Relaxed structures from a DFT study of an O vacancy in a stack of amorphous Al2O3 between Ru(0001) electrodes

They can include metastable forms and reference structures, such as a clean host or a free molecule. Learned potentials proposed many of the starting structures, and made any amorphous part.

A periodic cell (Al56O83Ru75), relaxed in r2SCAN:
214
Lattice="9.7515 0 0 0.3751 9.7442 0 0.039 -0.5959 27.3026" pbc="T T T"
Ru 3.403 0.344 0.036
Ru 8.647 1.63 0.024
Ru 1.52 2.294 0.039
Ru 4.091 2.904 0.022
Ru 9.42 4.207 0.003
Ru 2.222 4.933 0.005
Ru 4.828 5.462 0.026
Ru 0.408 6.786 0.019
Ru 3.02 7.491 0.005
Ru 6.052 0.986 0.059
Ru 8.253 3.147 2.049
Ru 6.398 5.103 2.033
Ru 7.153 7.693 2.044
Ru 9.764 8.342 2.049
Ru 7.516 0.544 2.08
Ru 0.383 1.193 2.067
Ru 3.006 1.855 2.119
Ru 5.627 2.52 2.073
Ru 1.112 3.792 2.125
Ru 3.745 4.432 2.095
Ru 9.019 5.747 2.073
Ru 1.882 6.412 2.072
Ru 4.496 7.029 2.07
Ru 2.637 8.998 2.056
Ru 5.256 9.655 2.091
Ru 3.374 0.341 4.22
Ru 6.009 1 4.223
Ru 8.636 1.644 4.212
Ru 1.509 2.279 4.245
Ru 4.136 2.941 4.223
Ru 6.759 3.591 4.201
Ru 9.37 4.24 4.222
Ru 2.257 4.885 4.227
Ru 4.89 5.54 4.207
Ru 7.501 6.193 4.217
Ru 0.364 6.841 4.212
Ru 3.012 7.504 4.196
Ru 5.633 8.135 4.199
Ru 8.264 8.786 4.209
Ru 1.131 9.434 4.227
Ru 4.864 -0.091 6.321
Ru 5.645 2.503 6.349
Ru 6.38 5.1 6.335
Ru 1.86 6.421 6.327
Ru 7.496 0.574 6.356
Ru 0.363 1.207 6.385
Ru 2.993 1.859 6.41
Ru 8.263 3.156 6.378
Ru 1.104 3.808 6.386
Ru 3.75 4.463 6.355
Ru 9.003 5.752 6.352
Ru 4.5 7.048 6.367
Ru 7.114 7.695 6.381
Ru 9.751 8.349 6.365
Ru 2.616 9.013 6.374
Ru 3.355 0.329 8.444
Ru 5.938 0.952 8.407
Ru 4.138 2.975 8.41
Ru 6.71 3.603 8.389
Ru 2.264 4.918 8.406
Ru 4.881 5.571 8.404
Ru 7.507 6.217 8.433
Ru 0.372 6.843 8.432
Ru 2.953 7.454 8.402
Ru 5.59 8.159 8.438
Ru 8.274 8.769 8.4
Ru 1.152 9.421 8.414
Ru 8.616 1.589 8.45
Ru 1.504 2.283 8.46
Ru 9.386 4.284 8.458
O 4.764 -0.068 9.943
O 6.122 3.511 10.259
O 8.571 1.187 10.526
Al 2.621 4.067 10.672
Al 7.717 7.289 10.79
O 1.489 2.583 11.074
Al 9.459 2.557 11.127
O 8.861 4.258 11.089
Al 7.03 4.531 11.31
O 7.181 8.845 11.424
Al 5.148 -0.015 11.692
O 6.493 6.207 11.657
O 3.917 3.711 11.915
O 1.802 5.129 11.945
Al 7.772 0.546 11.988
O 9.002 6.861 12.123
Al 9.833 5.306 12.175
O 3.796 1.069 12.416
O 6.21 1.292 12.353
Al 2.255 1.876 12.49
O 9.039 2.072 12.819
Al 5.279 2.771 12.752
O 4.828 8.5 12.836
O 6.825 3.746 12.871
Al 5.626 6.912 13.046
O 1.497 0.452 13.223
Al 3.012 4.659 13.244
O 8.902 9.349 13.326
O 4.219 5.997 13.523
Al 3.157 -0.236 13.67
Al 8.662 7.665 13.703
O 2.32 3.006 13.819
O 9.414 4.601 13.765
Al 9.623 0.785 14.061
Al 8.11 3.326 14.105
O 6.972 7.305 14.269
O 4.833 3.214 14.446
O 2.244 5.331 14.743
O 9.926 7.111 14.847
O 3.031 8.237 14.971
O 8.396 1.774 15.126
Al 0.536 5.338 15.121
O 3.615 0.773 15.161
Al 3.54 6.453 15.225
Al 3.303 2.553 15.256
O 7.319 4.213 15.493
O 0.433 -0.003 15.579
Al 5.537 4.203 15.873
O 5.191 6.046 15.87
Al 6.509 7.411 16.044
Al 1.209 8.024 16.012
O 1.847 2.312 16.447
Al 3.673 9.298 16.37
Al 7.571 0.92 16.486
O 7.721 8.874 16.494
O 3.925 3.632 16.645
O 9.716 4.871 16.633
O 2.53 6.809 16.783
O 5.137 8.469 16.855
Al 0.773 1.048 16.966
O 6.155 1.706 17.02
Al 8.061 4.733 17.098
O 7.447 6.55 17.452
O 1.961 -0.219 17.599
O 10.054 8.013 17.551
O 6.263 4.23 17.656
O 8.925 1.139 17.816
Al 2.681 3.056 17.813
Al 8.336 8.074 18.042
Al 2.953 6.161 18.326
Al 5.609 2.587 18.405
Al 5.322 8.182 18.564
O 3.851 1.931 18.67
O 4.686 6.51 18.726
O 8.567 4.026 18.827
O 2.545 4.549 18.842
O 1.032 2.517 18.97
Al 5.892 5.283 19.007
Al 1.256 8.561 18.97
O 6.882 8.762 19.129
Al 8.921 2.244 19.27
O 2.247 7.202 19.559
O 4.23 9.043 19.578
O 6.876 1.844 19.691
O 5.263 3.843 19.837
O 9.35 8.127 19.783
Al 3.296 1.017 20.087
Al 1.635 3.718 20.102
O 7.023 5.943 20.216
O 1.658 0.002 20.349
Al 8.559 4.963 20.318
Al 6.317 0.302 20.386
Al 3.343 7.971 20.714
O 9.312 1.621 21.078
O 2.661 2.634 21.062
O 0.538 4.786 21.078
O 4.774 0.834 21.224
Al 6.201 3.342 21.2
O 7.913 3.733 21.283
Al 8.725 8.071 21.383
O 4.769 7.197 21.544
O 7.189 -0.408 21.751
Al 0.725 0.463 21.815
Al 6.247 6.273 21.99
O 8.036 6.678 22.3
O 2.554 8.04 22.285
Al 8.388 2.469 22.42
O 6.527 2.197 22.537
O 5.773 4.62 22.456
O 9.882 8.829 22.534
Al 2.753 2.665 22.811
Al 0.643 4.735 22.92
Al 5.122 0.884 23.018
O 1.751 1.227 23.081
Al 4.158 7.659 23.229
Al 7.942 -0.155 23.528
O 9.179 3.681 23.535
O 2.227 4.204 23.455
O 4.284 2.373 23.551
O 3.873 -0.348 23.682
O 0.425 6.287 23.705
Al 1.544 7.654 23.707
O 8.758 1.341 23.782
O 5.811 7.142 23.797
Al 5.682 3.485 23.911
O 6.288 0.204 24.112
Al 8.477 6.574 24.081
O 3.044 6.696 24.264
Al 2.413 0.306 24.495
O 8.26 8.2 24.656
O 4.762 4.701 24.897
O 1.561 8.899 24.918
Al 2.979 5.058 24.99
O 7.515 5.535 25.027
Al 8.627 2.7 25.06
O 6.859 2.946 25.09
Al 6.472 8.599 25.2
Al 5.847 6.072 25.278
O 2.943 1.27 25.829
Ru 1.183 8.807 27.242
Ru 6.787 2.964 27.253
Ru 7.622 5.586 27.276
Ru 5.659 7.545 27.283
Ru 8.329 8.221 27.285

A periodic cell (Al56O83Ru75), relaxed in r2SCAN:
214
Lattice="9.7515 0 0 0.3751 9.7442 0 0.039 -0.5959 27.3026" pbc="T T T"
Ru 3.333 0.403 0.039
Ru 8.568 1.696 0.024
Ru 1.43 2.355 0.048
Ru 4.005 2.954 0.03
Ru 9.345 4.262 0.017
Ru 2.137 4.997 0.048
Ru 4.768 5.554 -0.001
Ru 0.327 6.838 0.041
Ru 2.945 7.549 0.023
Ru 5.946 1.03 0.069
Ru 5.518 8.199 0.055
Ru 6.31 5.162 2.037
Ru 4.802 -0.046 2.084
Ru 7.44 0.604 2.085
Ru 0.299 1.245 2.069
Ru 2.928 1.918 2.125
Ru 5.546 2.58 2.088
Ru 8.172 3.205 2.055
Ru 1.026 3.846 2.138
Ru 3.673 4.495 2.103
Ru 8.934 5.807 2.09
Ru 1.8 6.467 2.091
Ru 4.416 7.086 2.089
Ru 7.063 7.756 2.062
Ru 9.685 8.4 2.068
Ru 2.546 9.063 2.067
Ru 3.294 0.397 4.225
Ru 5.935 1.058 4.228
Ru 8.559 1.7 4.221
Ru 4.057 2.996 4.23
Ru 6.681 3.648 4.215
Ru 9.291 4.297 4.236
Ru 2.177 4.941 4.234
Ru 4.815 5.595 4.216
Ru 7.424 6.245 4.229
Ru 0.282 6.899 4.229
Ru 2.929 7.561 4.211
Ru 5.556 8.188 4.219
Ru 8.189 8.844 4.222
Ru 1.05 9.49 4.24
Ru 1.433 2.334 4.256
Ru 4.792 -0.038 6.325
Ru 6.298 5.153 6.349
Ru 1.783 6.475 6.338
Ru 7.42 0.627 6.37
Ru 0.29 1.262 6.393
Ru 2.924 1.906 6.409
Ru 5.571 2.561 6.355
Ru 8.183 3.215 6.39
Ru 1.031 3.861 6.394
Ru 3.674 4.521 6.364
Ru 8.927 5.807 6.382
Ru 4.42 7.098 6.373
Ru 7.041 7.744 6.396
Ru 9.677 8.403 6.394
Ru 2.539 9.067 6.393
Ru 5.872 1.015 8.409
Ru 8.556 1.643 8.442
Ru 4.054 3.027 8.404
Ru 6.645 3.641 8.414
Ru 2.2 4.973 8.423
Ru 4.795 5.628 8.416
Ru 7.44 6.255 8.439
Ru 2.882 7.503 8.416
Ru 5.517 8.196 8.437
Ru 8.186 8.818 8.424
Ru 1.081 9.481 8.432
Ru 3.294 0.381 8.451
Ru 1.451 2.332 8.468
Ru 9.319 4.334 8.473
Ru 0.29 6.891 8.463
O 4.759 -0.03 9.925
O 6.257 3.416 10.311
O 8.659 1.198 10.475
Al 2.65 4.064 10.678
Al 7.891 7.246 10.885
O 1.567 2.534 11.034
Al 9.54 2.557 11.123
O 8.934 4.255 11.129
O 7.309 8.858 11.279
Al 7.115 4.461 11.369
Al 5.277 -0.041 11.637
O 6.565 6.15 11.561
O 3.958 3.651 11.883
Al 7.902 0.525 11.954
O 1.832 5.072 11.983
O 6.335 1.241 12.343
Al 9.871 5.296 12.277
O 9.035 6.837 12.273
O 3.952 1.076 12.438
Al 2.368 1.82 12.441
Al 5.329 2.684 12.732
O 4.936 8.451 12.702
O 9.134 1.994 12.775
O 6.893 3.682 12.927
Al 5.648 6.826 12.942
O 1.648 0.375 13.185
Al 3.072 4.571 13.252
O 9.025 9.291 13.253
O 4.251 5.929 13.453
Al 3.327 -0.29 13.657
O 2.354 2.926 13.79
O 9.477 4.497 13.831
Al 9.774 0.686 13.994
Al 8.631 7.739 13.976
Al 8.188 3.225 14.151
O 6.951 7.081 14.159
O 4.846 3.188 14.402
O 2.334 5.229 14.785
O 9.984 6.991 14.934
O 3.38 8.163 14.9
O 8.621 1.679 15.106
O 3.697 0.729 15.186
Al 3.34 2.489 15.233
Al 0.618 5.232 15.172
Al 3.623 6.405 15.17
O 0.553 -0.178 15.545
O 7.339 4.012 15.601
Al 5.549 4.144 15.849
O 5.236 5.934 15.846
O 7.932 8.681 15.797
Al 6.629 7.319 15.938
Al 1.106 7.892 16.186
Al 7.77 0.639 16.334
Al 3.861 9.165 16.349
O 1.886 2.313 16.414
O 4.001 3.509 16.623
O 9.763 4.793 16.682
O 2.55 6.851 16.747
Al 0.896 0.973 16.837
O 6.298 1.341 16.855
O 5.353 8.361 16.87
Al 8.106 4.569 17.16
O 7.514 6.41 17.355
O 2.109 -0.227 17.565
O 9.115 1.115 17.751
Al 2.711 3.066 17.805
O 6.209 3.965 17.827
O 0.36 7.962 17.807
Al 5.673 2.234 18.143
Al 3.014 6.25 18.316
Al 8.605 7.338 18.513
Al 5.727 7.833 18.508
O 4.755 6.338 18.595
O 3.941 1.955 18.657
O 8.632 3.884 18.834
O 2.585 4.628 18.791
O 1.276 2.551 18.997
O 7.316 8.51 19.029
Al 1.541 8.746 18.991
Al 9.258 2.214 19.195
Al 5.643 4.968 19.17
O 2.561 7.403 19.55
O 6.6 1.638 19.629
O 4.961 8.862 19.699
Al 1.704 3.868 20.126
Al 8.561 5.099 20.232
O 6.796 5.854 20.167
O 10.058 8.98 20.225
Al 6.14 -0.025 20.28
Al 3.422 1.441 20.258
O 5.051 3.86 20.331
O 2.222 0.133 20.383
Al 3.601 8.214 20.772
Al 6.294 2.873 20.932
O 9.431 1.73 21.021
O 2.71 2.85 21.15
O 0.562 4.75 21.144
O 7.819 3.776 21.202
Al 8.866 8.042 21.208
O 4.777 0.922 21.308
O 7.24 -0.441 21.624
Al 0.755 0.277 21.584
O 4.849 7.249 21.772
Al 6.287 6.181 21.854
O 7.947 6.764 22.311
O 2.567 8.146 22.277
Al 8.452 2.554 22.36
O 6.502 2.32 22.589
O 9.861 8.785 22.655
Al 2.659 2.693 22.887
Al 0.61 4.777 22.947
O 1.672 1.229 23.004
Al 5.04 0.908 23.069
O 5.966 5.019 23.129
Al 7.935 -0.159 23.415
Al 4.128 7.73 23.373
O 9.122 3.74 23.549
O 4.221 2.406 23.581
O 2.146 4.207 23.583
Al 1.465 7.748 23.648
O 8.681 1.386 23.734
O 0.399 6.328 23.715
O 3.799 -0.256 23.752
Al 5.663 3.421 23.884
O 6.283 0.22 24.034
Al 8.464 6.684 24.041
O 2.962 6.725 24.275
O 5.646 7.396 24.295
Al 2.294 0.378 24.467
O 8.25 8.282 24.707
Al 5.922 5.777 24.891
Al 8.566 2.7 25.012
Al 2.886 5.115 25.031
O 1.534 8.911 24.973
O 6.813 3.029 25.15
O 4.624 4.582 25.099
O 7.644 5.669 25.157
Al 6.496 8.69 25.221
O 2.803 1.353 25.821
Ru 1.106 8.86 27.236
Ru 6.714 3.021 27.276
Ru 7.521 5.67 27.296
Ru 8.247 8.277 27.291

A periodic cell (Al56O83Ru75), relaxed in r2SCAN:
214
Lattice="9.7515 0 0 0.3751 9.7442 0 0.039 -0.5959 27.3026" pbc="T T T"
Ru 3.331 0.385 0.035
Ru 8.566 1.678 0.021
Ru 1.425 2.333 0.046
Ru 4.001 2.93 0.029
Ru 9.343 4.244 0.025
Ru 4.765 5.519 0.01
Ru 7.476 6.235 0.007
Ru 0.325 6.813 0.04
Ru 2.94 7.525 0.014
Ru 5.937 1.003 0.069
Ru 2.133 4.969 0.059
Ru 5.503 8.186 0.052
Ru 6.308 5.138 2.043
Ru 7.438 0.58 2.085
Ru 0.297 1.221 2.069
Ru 2.926 1.895 2.124
Ru 5.543 2.554 2.091
Ru 8.169 3.179 2.055
Ru 1.021 3.821 2.138
Ru 3.672 4.472 2.105
Ru 8.93 5.785 2.091
Ru 1.799 6.446 2.09
Ru 4.414 7.065 2.084
Ru 7.059 7.734 2.058
Ru 9.684 8.377 2.065
Ru 2.543 9.04 2.061
Ru 5.174 9.673 2.081
Ru 3.291 0.372 4.223
Ru 5.932 1.033 4.225
Ru 8.558 1.675 4.219
Ru 4.056 2.971 4.23
Ru 6.679 3.624 4.213
Ru 9.289 4.272 4.234
Ru 2.175 4.916 4.233
Ru 4.812 5.574 4.218
Ru 7.421 6.223 4.23
Ru 0.282 6.876 4.225
Ru 2.93 7.538 4.21
Ru 5.554 8.165 4.22
Ru 8.187 8.821 4.218
Ru 1.051 9.466 4.235
Ru 1.432 2.31 4.254
Ru 4.79 -0.059 6.327
Ru 6.298 5.128 6.345
Ru 1.782 6.45 6.336
Ru 7.418 0.604 6.364
Ru 0.289 1.238 6.392
Ru 2.923 1.881 6.408
Ru 5.571 2.534 6.352
Ru 8.184 3.188 6.389
Ru 1.03 3.835 6.391
Ru 3.673 4.494 6.363
Ru 8.93 5.782 6.372
Ru 4.421 7.075 6.373
Ru 7.041 7.723 6.392
Ru 9.677 8.379 6.382
Ru 2.54 9.044 6.39
Ru 5.87 0.986 8.413
Ru 8.556 1.616 8.446
Ru 4.054 3.001 8.404
Ru 6.643 3.62 8.407
Ru 2.197 4.949 8.416
Ru 4.797 5.605 8.413
Ru 7.434 6.229 8.432
Ru 0.293 6.87 8.45
Ru 2.884 7.479 8.412
Ru 5.518 8.176 8.444
Ru 8.195 8.798 8.411
Ru 1.079 9.454 8.427
Ru 3.297 0.355 8.454
Ru 1.446 2.309 8.466
Ru 9.318 4.308 8.473
O 4.753 -0.059 9.946
O 6.232 3.41 10.301
O 8.63 1.147 10.494
Al 2.684 4.03 10.658
Al 7.814 7.255 10.791
O 1.557 2.537 11.052
Al 9.525 2.517 11.096
O 8.926 4.223 11.081
Al 7.102 4.474 11.329
O 7.257 8.826 11.368
O 6.569 6.161 11.611
Al 5.226 -0.035 11.675
O 3.98 3.669 11.896
O 1.864 5.079 11.935
Al 7.857 0.516 11.978
O 9.08 6.821 12.131
Al 9.9 5.261 12.176
O 3.896 1.067 12.437
O 6.297 1.249 12.362
Al 2.332 1.84 12.474
Al 5.336 2.717 12.749
O 9.115 2.01 12.776
O 4.904 8.474 12.798
O 6.89 3.705 12.895
Al 5.672 6.869 12.978
O 1.595 0.404 13.21
Al 3.081 4.61 13.231
O 8.992 9.294 13.298
O 4.26 5.976 13.466
Al 3.258 -0.262 13.679
Al 8.745 7.624 13.721
O 2.372 2.964 13.806
O 9.474 4.563 13.766
Al 9.719 0.726 14.029
Al 8.181 3.283 14.118
O 7.032 7.234 14.181
O 4.872 3.2 14.429
O 2.313 5.287 14.731
O 9.992 7.063 14.897
O 3.183 8.205 14.972
O 8.532 1.732 15.087
Al 0.608 5.279 15.131
O 3.7 0.75 15.175
Al 3.606 6.415 15.191
Al 3.358 2.529 15.256
O 7.377 4.108 15.539
O 0.528 -0.082 15.563
O 5.25 5.968 15.8
Al 5.595 4.144 15.879
Al 6.555 7.302 15.921
Al 1.294 7.967 16.066
O 7.896 8.829 16.286
Al 7.7 0.883 16.436
O 1.907 2.323 16.429
Al 3.847 9.25 16.382
O 3.993 3.588 16.648
O 9.79 4.779 16.627
O 2.586 6.788 16.767
O 5.298 8.377 16.848
Al 0.875 1.023 16.888
O 6.216 1.588 16.895
Al 8.139 4.646 17.141
O 7.542 6.472 17.243
O 2.104 -0.208 17.574
O 9.06 1.234 17.747
O 6.299 4.106 17.727
O 0.436 7.994 17.692
Al 2.711 3.077 17.827
Al 8.445 7.951 17.753
Al 5.647 2.42 18.287
Al 3.036 6.217 18.342
Al 5.671 7.9 18.514
O 3.909 1.906 18.629
O 4.785 6.362 18.588
O 2.607 4.611 18.844
O 8.655 4.019 18.864
O 1.249 2.552 19.007
O 7.279 8.567 18.951
Al 1.538 8.692 18.968
Al 5.778 5.053 19.117
Al 9.201 2.304 19.232
O 6.752 1.645 19.619
O 2.592 7.399 19.551
O 4.958 8.893 19.74
O 5.203 3.683 19.983
Al 1.729 3.826 20.166
O 6.798 5.901 20.236
O 10.071 9.032 20.162
Al 6.216 -0.012 20.259
Al 3.467 1.395 20.251
Al 8.631 5.219 20.32
O 2.262 0.116 20.461
Al 3.598 8.21 20.815
Al 6.381 2.866 20.92
O 9.429 1.761 21.031
O 2.814 2.839 21.141
Al 8.948 7.902 21.101
O 7.861 3.822 21.234
O 0.635 4.659 21.238
O 4.88 0.979 21.27
Al 0.721 0.293 21.546
O 7.692 9.231 21.545
O 4.874 7.29 21.826
Al 6.306 6.24 21.913
O 2.586 8.056 22.31
Al 8.48 2.568 22.384
O 7.87 6.806 22.491
O 6.529 2.357 22.593
O 9.903 8.741 22.616
Al 2.674 2.686 22.879
Al 5.04 0.897 23.039
O 1.657 1.245 22.996
Al 0.62 4.749 23.017
O 5.892 5.02 23.124
Al 7.959 -0.241 23.322
Al 4.114 7.728 23.419
O 4.236 2.39 23.577
O 9.143 3.695 23.625
O 2.172 4.181 23.623
O 3.783 -0.241 23.723
O 8.667 1.325 23.701
Al 1.453 7.729 23.652
O 0.403 6.299 23.794
O 6.298 0.14 23.912
Al 5.672 3.404 23.888
Al 8.478 6.681 24.135
O 2.966 6.715 24.35
Al 2.274 0.384 24.449
O 5.592 7.413 24.43
O 8.286 8.299 24.769
Al 5.902 5.761 24.869
Al 8.553 2.588 25.02
O 1.534 8.907 24.972
O 4.635 4.553 25.136
Al 2.896 5.089 25.056
O 6.812 2.986 25.157
O 7.606 5.647 25.195
Al 6.532 8.741 25.218
O 2.798 1.334 25.821
Ru 1.104 8.839 27.23
Ru 6.711 2.998 27.279
Ru 8.253 8.258 27.281

A periodic cell (Al56O83Ru75), relaxed in r2SCAN:
214
Lattice="9.7515 0 0 0.3751 9.7442 0 0.039 -0.5959 27.3026" pbc="T T T"
Ru 3.431 0.345 -0.002
Ru 6.084 0.999 0.012
Ru 8.672 1.646 -0.001
Ru 1.543 2.305 0.032
Ru 4.128 2.91 0.002
Ru 9.469 4.216 0.002
Ru 4.859 5.464 0.004
Ru 0.445 6.789 0.013
Ru 7.553 0.543 2.046
Ru 5.662 2.515 2.04
Ru 6.426 5.106 2.012
Ru 7.183 7.692 2.029
Ru 9.791 8.354 2.022
Ru 2.673 9 2.035
Ru 0.425 1.192 2.063
Ru 3.039 1.861 2.108
Ru 8.286 3.16 2.062
Ru 1.144 3.793 2.123
Ru 3.78 4.431 2.075
Ru 9.05 5.749 2.062
Ru 1.915 6.411 2.051
Ru 4.524 7.028 2.057
Ru 5.286 9.657 2.062
Ru 3.406 0.343 4.204
Ru 6.046 1.001 4.199
Ru 8.664 1.643 4.188
Ru 1.541 2.28 4.234
Ru 4.171 2.943 4.207
Ru 6.785 3.594 4.184
Ru 9.402 4.245 4.209
Ru 2.29 4.889 4.217
Ru 4.921 5.542 4.193
Ru 7.531 6.198 4.203
Ru 0.398 6.849 4.191
Ru 3.042 7.505 4.181
Ru 5.668 8.14 4.179
Ru 8.295 8.789 4.188
Ru 1.162 9.432 4.214
Ru 4.894 -0.088 6.301
Ru 7.529 0.579 6.341
Ru 5.677 2.505 6.332
Ru 3.783 4.467 6.343
Ru 6.412 5.104 6.321
Ru 9.035 5.756 6.34
Ru 1.892 6.426 6.314
Ru 0.391 1.211 6.371
Ru 3.023 1.864 6.399
Ru 8.296 3.157 6.36
Ru 1.137 3.81 6.373
Ru 4.533 7.053 6.355
Ru 7.145 7.699 6.367
Ru 9.78 8.354 6.351
Ru 2.648 9.016 6.359
Ru 3.386 0.334 8.428
Ru 5.966 0.952 8.389
Ru 8.641 1.594 8.439
Ru 1.533 2.285 8.448
Ru 4.172 2.981 8.396
Ru 6.74 3.608 8.369
Ru 9.418 4.29 8.439
Ru 2.294 4.919 8.396
Ru 4.918 5.571 8.392
Ru 7.539 6.23 8.416
Ru 0.403 6.845 8.416
Ru 2.983 7.458 8.386
Ru 5.621 8.168 8.423
Ru 8.304 8.774 8.387
Ru 1.181 9.425 8.398
O 4.781 -0.056 9.932
O 6.111 3.575 10.226
O 8.569 1.216 10.521
Al 2.622 4.066 10.672
Al 7.73 7.305 10.792
O 1.485 2.588 11.076
O 8.855 4.268 11.087
Al 9.456 2.57 11.151
Al 7.025 4.538 11.324
O 7.191 8.864 11.409
O 6.506 6.221 11.649
Al 5.149 -0.003 11.686
O 3.917 3.71 11.915
O 1.803 5.133 11.935
Al 7.775 0.564 11.989
O 9.017 6.879 12.117
Al 9.834 5.317 12.17
O 6.206 1.306 12.345
O 3.79 1.078 12.416
Al 2.249 1.887 12.502
O 9.025 2.078 12.831
Al 5.266 2.771 12.778
O 4.835 8.513 12.827
O 6.816 3.746 12.877
Al 5.631 6.924 13.039
O 1.487 0.468 13.237
Al 3.016 4.672 13.241
O 8.902 9.361 13.324
O 4.222 6.01 13.501
Al 3.153 -0.227 13.67
Al 8.678 7.678 13.705
O 2.308 3.026 13.823
O 9.407 4.614 13.755
Al 9.614 0.788 14.084
Al 8.105 3.336 14.123
O 6.986 7.312 14.247
O 4.817 3.227 14.46
O 2.247 5.354 14.729
O 9.926 7.123 14.86
O 3.038 8.248 14.951
Al 0.541 5.349 15.108
O 3.585 0.799 15.161
O 8.404 1.784 15.152
Al 3.547 6.474 15.212
Al 3.278 2.575 15.274
O 7.309 4.216 15.502
O 0.414 -0.018 15.602
O 5.197 6.056 15.848
Al 5.527 4.215 15.896
Al 6.542 7.415 16.017
Al 1.19 8.016 16.064
Al 3.655 9.307 16.354
Al 7.566 0.945 16.527
O 1.804 2.333 16.469
O 7.751 8.894 16.485
O 9.725 4.87 16.61
O 3.889 3.66 16.65
O 2.536 6.832 16.776
O 5.135 8.474 16.786
Al 0.761 1.04 16.976
O 6.127 1.72 17.021
Al 8.07 4.739 17.098
O 7.464 6.554 17.418
O 1.962 -0.217 17.601
O 10.053 7.982 17.618
O 6.24 4.236 17.671
Al 2.626 3.114 17.822
O 8.939 1.181 17.879
Al 8.329 8.09 18.071
Al 2.96 6.217 18.333
Al 5.541 2.588 18.411
Al 5.358 8.129 18.464
O 3.778 1.99 18.68
O 4.703 6.504 18.699
O 8.587 4.033 18.773
O 2.521 4.619 18.843
Al 5.888 5.263 19.047
Al 1.196 8.587 19.049
O 6.896 8.685 19.041
O 1.063 2.575 19.066
Al 9.014 2.279 19.369
O 2.324 7.304 19.563
O 4.506 9.13 19.617
O 6.539 1.747 19.749
O 5.237 3.866 19.876
O 9.306 8.307 19.882
Al 3.232 1.203 20.161
Al 1.671 3.819 20.152
O 1.794 0.017 20.338
Al 5.901 0.147 20.268
Al 8.568 4.893 20.316
O 7.065 5.875 20.251
Al 3.419 8.122 20.692
O 9.37 1.405 21.119
O 2.662 2.744 21.122
Al 6.258 3.166 21.113
O 8.038 3.43 21.063
O 0.524 4.825 21.099
O 4.56 0.92 21.362
O 4.745 7.13 21.513
Al 8.555 8.352 21.518
O 6.72 -0.407 21.721
Al 0.833 0.303 21.86
Al 6.275 6.251 21.978
O 2.634 8.208 22.29
Al 8.452 2.261 22.434
O 5.946 4.547 22.422
O 7.956 6.843 22.367
O 9.979 8.715 22.511
O 6.631 2.155 22.575
Al 5.471 0.791 22.942
Al 2.884 2.592 22.857
Al 0.664 4.703 22.941
O 1.868 1.15 23.084
Al 4.105 7.547 23.168
O 9.169 3.627 23.436
O 2.236 4.103 23.508
O 4.418 2.268 23.599
Al 1.443 7.695 23.609
O 0.407 6.247 23.698
O 5.738 7.111 23.822
O 3.989 -0.514 23.895
O 8.797 1.305 23.938
Al 5.746 3.456 23.887
O 2.957 6.623 24.137
Al 8.49 6.709 24.089
O 6.315 0.173 24.408
Al 2.46 0.253 24.516
O 4.803 4.7 24.864
Al 3.008 5.037 24.947
O 1.615 8.847 24.934
Al 8.012 0.144 24.992
Al 8.703 2.823 25.042
O 7.593 5.579 25.028
O 8.592 8.155 25.01
O 6.921 2.999 25.112
Al 5.631 8.708 25.133
Al 5.92 6.058 25.264
O 2.944 1.281 25.827
Ru 6.825 2.973 27.244
Ru 8.357 8.173 27.234
Ru 1.231 8.811 27.226
Ru 2.297 4.334 27.296
Ru 7.649 5.587 27.264
Ru 3.091 6.889 27.294
Ru 5.681 7.532 27.285
